Relaxed point defects in TaHf3Pd5 (P4/nmm)

Each is one defect in a periodic cell, named by the atoms that it adds and removes. Nearby atoms may have rearranged, and its site needn't be the most stable one. Unless it was free, the lattice is the bulk crystal's, which may come from another functional.

One interstitial C atom (CHf30Pd50Ta10), relaxed in r2SCAN with the lattice free:
91
Lattice="6.7781 -3.4541 0 10.1667 3.4531 0 20.3334 6.9063 26.6837" pbc="T T T"
Ta 4.238 0.862 0.632
Ta 7.645 -2.914 0.737
Ta 14.432 0.805 0.668
Ta 10.99 0.917 0.668
Ta 7.61 1.183 0.737
C 7.627 -0.865 0.861
Hf 6.001 -0.863 2.496
Hf 9.254 -0.868 2.496
Hf 12.667 -0.818 2.559
Hf 12.755 2.54 2.559
Hf 9.322 2.588 2.618
Pd 4.238 0.862 3.804
Pd 10.987 0.841 3.857
Pd 17.817 0.831 3.883
Pd 7.605 0.891 3.883
Pd 14.435 0.881 3.857
Pd 9.316 -0.869 5.422
Pd 12.7 -0.849 5.439
Pd 12.721 2.572 5.439
Pd 16.105 2.591 5.422
Pd 9.322 2.588 5.464
Hf 14.405 4.315 6.834
Hf 7.626 0.861 6.851
Hf 11.013 0.861 6.859
Hf 14.409 0.862 6.859
Hf 17.796 0.861 6.851
Pd 12.709 -0.869 8.244
Pd 12.712 2.591 8.244
Pd 16.099 2.59 8.237
Pd 19.489 2.585 8.237
Pd 9.322 2.588 8.257
Pd 11.018 0.859 9.774
Pd 14.403 0.863 9.774
Pd 17.794 0.865 9.774
Pd 14.405 4.315 9.771
Pd 17.794 4.311 9.774
Hf 9.322 2.588 11.179
Hf 12.709 2.589 11.177
Hf 16.099 2.588 11.176
Hf 19.489 2.588 11.176
Hf 22.879 2.586 11.177
Pd 14.403 0.862 12.578
Pd 17.793 0.862 12.577
Pd 14.405 4.315 12.575
Pd 17.795 4.313 12.577
Pd 21.185 4.314 12.578
Pd 16.098 2.588 14.112
Pd 19.49 2.587 14.112
Pd 22.879 2.585 14.112
Pd 19.488 6.041 14.112
Pd 22.876 6.043 14.112
Hf 14.405 4.315 15.511
Hf 17.795 4.313 15.512
Hf 21.183 4.314 15.511
Hf 24.572 4.314 15.511
Hf 27.96 4.315 15.512
Pd 19.491 2.586 16.916
Pd 22.879 2.584 16.916
Pd 19.488 6.041 16.915
Pd 22.876 6.044 16.916
Pd 26.264 6.043 16.916
Pd 17.796 4.312 18.446
Pd 21.184 4.315 18.443
Pd 24.571 4.314 18.443
Pd 27.959 4.316 18.446
Pd 24.572 7.768 18.446
Hf 22.879 2.585 19.832
Hf 19.488 6.041 19.833
Hf 22.876 6.044 19.832
Hf 26.265 6.04 19.838
Hf 29.657 6.042 19.838
Pd 21.192 4.315 21.249
Pd 24.563 4.314 21.249
Pd 27.968 4.326 21.255
Pd 24.572 7.768 21.256
Pd 27.954 7.756 21.255
Pd 19.488 6.041 22.806
Pd 22.886 6.044 22.842
Pd 33.035 6.038 22.842
Pd 26.252 6.04 22.858
Pd 29.67 6.041 22.858
Hf 24.576 4.303 24.134
Hf 27.965 4.315 24.137
Hf 27.957 7.767 24.137
Hf 31.346 7.778 24.134
Hf 24.572 7.768 24.152
Ta 29.655 9.495 25.897
Ta 22.957 5.996 25.968
Ta 26.363 6.037 26.031
Ta 29.559 6.044 26.031
Ta 32.964 6.086 25.968
